Relaxed structures from a DFT study of one Sn atom on free-standing pristine monolayer 1H-WSe2

They can include metastable forms and reference structures, such as a clean host or a free molecule. Learned potentials proposed many of the starting structures, and made any amorphous part.

A slab (Se54SnW27), relaxed in r2SCAN+rVV10:
82
Lattice="14.8463 8.5715 0 -14.8463 8.5715 0 0 0 17" pbc="T T F"
Se -1.63 0.941 5.528
Se -6.58 3.798 5.516
Se -3.283 3.805 5.503
Se 0.022 3.805 5.504
Se 3.319 3.798 5.516
Se -11.53 6.656 5.518
Se -8.23 6.656 5.515
Se -4.931 6.657 5.515
Se -1.631 6.653 5.518
Se 1.67 6.657 5.515
Se 4.969 6.656 5.515
Se 8.268 6.656 5.518
Se -13.17 9.511 5.504
Se -9.876 9.513 5.515
Se -6.579 9.512 5.517
Se -3.28 9.511 5.515
Se 0.019 9.511 5.515
Se 3.318 9.512 5.517
Se 6.615 9.513 5.515
Se 9.909 9.51 5.504
Se -8.228 12.37 5.515
Se -4.931 12.367 5.515
Se -1.631 12.368 5.516
Se 1.669 12.367 5.515
Se 4.967 12.37 5.515
Se -3.286 15.22 5.504
Se 0.024 15.22 5.504
W -3.308 1.909 7.169
W 0.046 1.909 7.169
W -1.631 4.741 7.179
W -8.231 4.752 7.181
W -4.927 4.752 7.179
W 1.666 4.752 7.179
W 4.97 4.752 7.181
W -13.185 7.612 7.179
W -9.877 7.609 7.182
W -6.581 7.607 7.182
W -3.282 7.607 7.182
W 0.021 7.607 7.182
W 3.32 7.607 7.182
W 6.616 7.609 7.182
W 9.924 7.612 7.179
W -11.528 10.461 7.179
W -8.229 10.466 7.182
W -4.928 10.463 7.182
W -1.63 10.462 7.181
W 1.667 10.463 7.182
W 4.968 10.466 7.182
W 8.267 10.461 7.179
W -6.578 13.32 7.182
W -3.283 13.323 7.179
W 0.022 13.323 7.179
W 3.317 13.32 7.182
W -1.631 16.147 7.169
Se -1.631 0.941 8.802
Se -6.579 3.798 8.844
Se 3.318 3.798 8.844
Se -1.631 6.65 8.844
Se -11.532 6.657 8.844
Se -8.23 6.655 8.848
Se -4.931 6.655 8.848
Se 1.67 6.655 8.848
Se 4.969 6.655 8.848
Se 8.271 6.658 8.844
Se -9.878 9.513 8.848
Se -6.579 9.512 8.847
Se -3.279 9.511 8.848
Se 0.018 9.511 8.848
Se 3.318 9.512 8.847
Se 6.617 9.513 8.848
Se -8.228 12.371 8.848
Se -4.929 12.369 8.848
Se -1.631 12.369 8.845
Se 1.668 12.369 8.848
Se 4.967 12.37 8.848
Se -3.282 3.796 8.85
Se 0.021 3.796 8.85
Se -13.178 9.515 8.85
Se 9.917 9.515 8.85
Se -3.278 15.226 8.851
Se 0.017 15.225 8.851
Sn -1.632 0.945 11.497

A slab (Se54SnW27), relaxed in r2SCAN+rVV10:
82
Lattice="14.8463 8.5715 0 -14.8463 8.5715 0 0 0 17" pbc="T T F"
Se 3.271 14.646 6.155
Se -9.996 9.472 7.143
Se -3.34 9.507 7.146
Se -0.037 9.508 7.133
Se 3.299 9.513 7.112
Se 6.618 9.508 7.126
Se 1.52 12.339 7.092
Se 5.059 12.321 7.079
Se -1.746 12.359 7.139
Se 1.678 1.14 7.179
Se -6.562 3.813 7.16
Se -3.294 3.8 7.199
Se -0.018 3.828 7.216
Se 3.301 3.844 7.209
Se -8.193 6.705 7.204
Se -4.933 6.658 7.169
Se -1.658 6.665 7.162
Se 1.635 6.66 7.168
Se 4.936 6.667 7.151
Se 8.217 6.663 7.155
Se 11.482 6.669 7.19
Se -6.623 9.508 7.198
Se 9.903 9.525 7.182
Se -8.278 12.358 7.177
Se -4.993 12.375 7.161
Se -0.167 15.179 7.212
Se 13.189 9.519 7.283
W -11.849 7.612 7.887
W 3.322 13.308 8.586
W -8.219 4.772 8.807
W -4.937 4.769 8.849
W 4.947 4.794 8.849
W 8.216 4.765 8.828
W -3.298 7.618 8.831
W -0.014 7.63 8.821
W 3.292 7.637 8.809
W 6.577 7.63 8.815
W 9.83 7.614 8.849
W -4.968 10.475 8.832
W -1.702 10.459 8.803
W 1.642 10.472 8.768
W 4.963 10.461 8.776
W 8.237 10.469 8.819
W -0.104 13.215 8.826
W -3.368 13.323 8.843
W 3.352 2.011 8.928
W -1.664 4.799 8.864
W 1.642 4.788 8.874
W -6.53 7.603 8.879
W 13.021 7.591 8.937
W -8.283 10.467 8.869
W 11.513 10.484 8.888
W -0.063 2.023 8.966
W -9.583 7.739 9.014
Sn 0.923 16.561 9.395
Se -11.46 6.668 10.201
Se 1.692 12.414 10.366
Se 4.898 12.41 10.377
Se -3.316 3.832 10.535
Se 6.6 3.821 10.509
Se -4.891 6.658 10.534
Se -1.649 6.711 10.511
Se 1.646 6.723 10.499
Se 4.934 6.711 10.495
Se 8.183 6.666 10.502
Se -6.587 9.534 10.517
Se -3.318 9.517 10.493
Se 6.573 9.538 10.477
Se 9.839 9.523 10.52
Se -0.001 9.552 10.458
Se 3.294 9.556 10.451
Se -1.745 12.296 10.504
Se -5.002 12.368 10.504
Se 8.24 12.362 10.485
Se -0.042 3.931 10.583
Se 3.325 3.924 10.564
Se -8.088 6.575 10.628
Se 11.387 6.627 10.56
Se 13.103 9.548 10.602
Se -9.844 9.613 10.646
Se 1.688 1.352 10.845
Se -0.328 14.942 10.774

A slab (Se54SnW27), relaxed in r2SCAN+rVV10:
82
Lattice="14.8463 8.5715 0 -14.8463 8.5715 0 0 0 17" pbc="T T F"
Se -0.432 14.996 6.563
Se 3.295 4.076 6.726
Se -8.026 6.542 6.727
Se 1.682 1.199 6.82
Se -3.278 3.778 6.837
Se 6.545 3.807 6.832
Se -0.003 3.88 6.822
Se -11.325 6.584 6.821
Se -4.888 6.621 6.824
Se 8.172 6.648 6.821
Se 11.377 6.609 6.818
Se -1.651 6.674 6.822
Se 1.615 6.764 6.823
Se 4.932 6.754 6.824
Se -6.635 9.491 6.832
Se -3.361 9.48 6.821
Se -0.045 9.543 6.824
Se 6.597 9.532 6.822
Se 9.885 9.488 6.824
Se 3.276 9.57 6.837
Se -5.038 12.338 6.829
Se -1.791 12.274 6.818
Se 8.308 12.315 6.822
Se 5.002 12.355 6.822
Se -9.967 9.492 6.892
Se 13.181 9.496 6.851
Se 1.611 12.393 6.851
W -0.068 2.002 8.499
W 3.277 2.387 8.499
W -8.151 4.712 8.499
W -4.916 4.723 8.499
W 8.177 4.749 8.499
W -1.644 4.786 8.499
W 1.648 4.883 8.499
W 4.929 4.864 8.499
W -9.498 7.371 8.499
W 12.984 7.546 8.499
W -6.527 7.564 8.499
W -3.292 7.595 8.499
W 9.795 7.589 8.499
W -0.035 7.66 8.499
W 3.275 7.679 8.499
W 6.574 7.65 8.499
W -11.772 8.45 8.499
W -5.003 10.434 8.499
W -1.734 10.414 8.499
W 8.259 10.438 8.499
W 11.532 10.436 8.499
W -8.266 10.474 8.499
W 1.6 10.495 8.499
W 4.965 10.482 8.499
W -0.176 13.198 8.499
W 3.343 13.237 8.499
W -3.409 13.278 8.499
Sn 0.906 15.772 8.501
Se -9.967 9.492 10.106
Se 13.181 9.497 10.147
Se 1.611 12.393 10.147
Se 1.682 1.2 10.177
Se -3.278 3.778 10.161
Se 6.545 3.806 10.166
Se -0.003 3.88 10.176
Se -11.325 6.584 10.177
Se -4.888 6.621 10.174
Se 8.172 6.648 10.177
Se 11.377 6.609 10.181
Se -1.651 6.674 10.176
Se 1.615 6.764 10.176
Se 4.932 6.754 10.174
Se -6.635 9.491 10.166
Se -3.361 9.48 10.177
Se -0.045 9.543 10.174
Se 6.597 9.532 10.176
Se 9.885 9.488 10.174
Se 3.276 9.57 10.161
Se -5.039 12.338 10.169
Se -1.792 12.274 10.181
Se 8.308 12.315 10.175
Se 5.002 12.355 10.176
Se 3.295 4.076 10.271
Se -8.026 6.542 10.271
Se -0.434 14.996 10.437

A slab (Se54SnW27), relaxed in r2SCAN+rVV10:
82
Lattice="14.8463 8.5715 0 -14.8463 8.5715 0 0 0 17" pbc="T T F"
Se 1.61 0.96 5.463
Se -3.337 3.814 5.478
Se -0.038 3.814 5.478
Se 3.263 3.805 5.487
Se 6.565 3.814 5.478
Se -8.278 6.671 5.464
Se -4.982 6.671 5.478
Se -1.686 6.67 5.482
Se 1.614 6.667 5.479
Se 4.913 6.667 5.478
Se 8.212 6.67 5.482
Se 11.509 6.671 5.478
Se -9.93 9.532 5.464
Se -6.633 9.528 5.481
Se -3.333 9.528 5.479
Se -0.036 9.525 5.478
Se 3.263 9.525 5.481
Se 6.563 9.524 5.478
Se 9.86 9.528 5.478
Se 13.159 9.528 5.481
Se -4.983 12.385 5.479
Se -1.679 12.388 5.487
Se 1.612 12.379 5.463
Se 4.915 12.378 5.463
Se 8.206 12.388 5.487
Se -0.042 15.242 5.463
Se 3.264 15.241 5.503
W -0.033 1.909 7.142
W 3.263 1.888 7.145
W -4.984 4.768 7.146
W -1.687 4.763 7.146
W 1.61 4.764 7.146
W 4.916 4.764 7.146
W 8.214 4.764 7.146
W -9.916 7.632 7.127
W -6.635 7.619 7.142
W -3.336 7.625 7.146
W -0.034 7.622 7.146
W 3.263 7.618 7.145
W 6.56 7.622 7.146
W 9.862 7.625 7.146
W 13.162 7.619 7.142
W -8.287 10.48 7.142
W -4.981 10.482 7.145
W -1.683 10.477 7.146
W 1.612 10.482 7.142
W 4.915 10.481 7.142
W 8.21 10.477 7.146
W 11.508 10.482 7.145
W -3.336 13.34 7.146
W -0.019 13.347 7.145
W 3.263 13.316 7.126
W 6.545 13.346 7.145
W 1.596 16.204 7.126
Se 1.614 0.952 8.817
Se -3.337 3.813 8.812
Se -0.037 3.811 8.812
Se 3.263 3.805 8.806
Se 6.563 3.811 8.812
Se -8.286 6.671 8.817
Se -4.986 6.671 8.812
Se -1.685 6.67 8.811
Se 1.615 6.668 8.812
Se 4.912 6.668 8.812
Se 8.212 6.67 8.811
Se 11.513 6.672 8.812
Se -9.934 9.524 8.817
Se -6.633 9.528 8.807
Se -3.334 9.529 8.813
Se -0.034 9.527 8.812
Se 3.263 9.525 8.807
Se 6.56 9.527 8.812
Se 9.86 9.529 8.812
Se 13.159 9.528 8.807
Se -4.982 12.385 8.812
Se -1.678 12.388 8.806
Se 1.616 12.386 8.817
Se 4.91 12.386 8.817
Se 8.205 12.388 8.806
Se -0.033 15.243 8.817
Sn 3.263 15.241 9.187
Se 3.266 15.241 11.537

A slab (Se54SnW27), relaxed in r2SCAN+rVV10:
82
Lattice="14.8463 8.5715 0 -14.8463 8.5715 0 0 0 17" pbc="T T F"
Se -3.319 3.779 5.517
Se -0.021 3.787 5.504
Se 3.283 3.787 5.504
Se -8.268 6.637 5.519
Se -4.968 6.636 5.516
Se -1.67 6.638 5.516
Se 1.631 6.634 5.519
Se 4.932 6.638 5.516
Se 8.231 6.636 5.516
Se -13.215 9.493 5.529
Se -9.908 9.491 5.504
Se -6.614 9.494 5.516
Se -3.318 9.493 5.518
Se -0.018 9.492 5.516
Se 3.281 9.492 5.516
Se 6.58 9.493 5.518
Se 9.877 9.494 5.516
Se 13.17 9.491 5.504
Se -1.669 12.348 5.516
Se 1.631 12.349 5.517
Se 4.931 12.348 5.516
Se -8.265 12.351 5.517
Se -4.966 12.351 5.516
Se 8.229 12.351 5.516
Se -3.316 15.208 5.519
Se -0.024 15.201 5.504
Se 3.286 15.201 5.504
W -0.046 1.89 7.169
W -4.97 4.732 7.182
W -1.665 4.733 7.18
W 1.631 4.722 7.18
W 4.927 4.733 7.18
W -9.924 7.593 7.18
W -6.616 7.59 7.183
W -3.319 7.588 7.183
W -0.02 7.588 7.182
W 3.283 7.588 7.183
W 6.581 7.588 7.183
W 9.878 7.59 7.183
W -8.266 10.442 7.18
W -4.967 10.447 7.183
W -1.667 10.444 7.183
W 1.631 10.443 7.182
W 4.929 10.444 7.183
W 8.229 10.447 7.183
W 11.529 10.442 7.18
W -11.538 10.461 7.169
W -6.614 13.304 7.182
W -3.317 13.301 7.183
W -0.021 13.304 7.18
W 3.284 13.304 7.18
W 6.579 13.301 7.182
W 1.631 16.128 7.169
W -1.66 16.164 7.18
Se -3.318 3.779 8.845
Se -8.271 6.638 8.845
Se -4.969 6.636 8.849
Se -1.669 6.636 8.848
Se 1.631 6.631 8.845
Se 4.931 6.636 8.849
Se 8.231 6.636 8.849
Se -13.215 9.493 8.802
Se -6.617 9.494 8.849
Se -3.317 9.493 8.848
Se -0.018 9.492 8.849
Se 3.28 9.492 8.849
Se 6.58 9.493 8.848
Se 9.879 9.494 8.848
Se -1.667 12.35 8.848
Se 4.929 12.35 8.848
Se -8.266 12.35 8.845
Se -4.966 12.351 8.849
Se 1.631 12.35 8.845
Se 8.229 12.351 8.849
Se -3.313 15.21 8.845
Se -0.02 3.777 8.851
Se 3.283 3.777 8.851
Se -9.916 9.495 8.851
Se 13.179 9.495 8.851
Se -0.016 15.206 8.851
Se 3.278 15.206 8.851
Sn -13.221 9.491 11.496
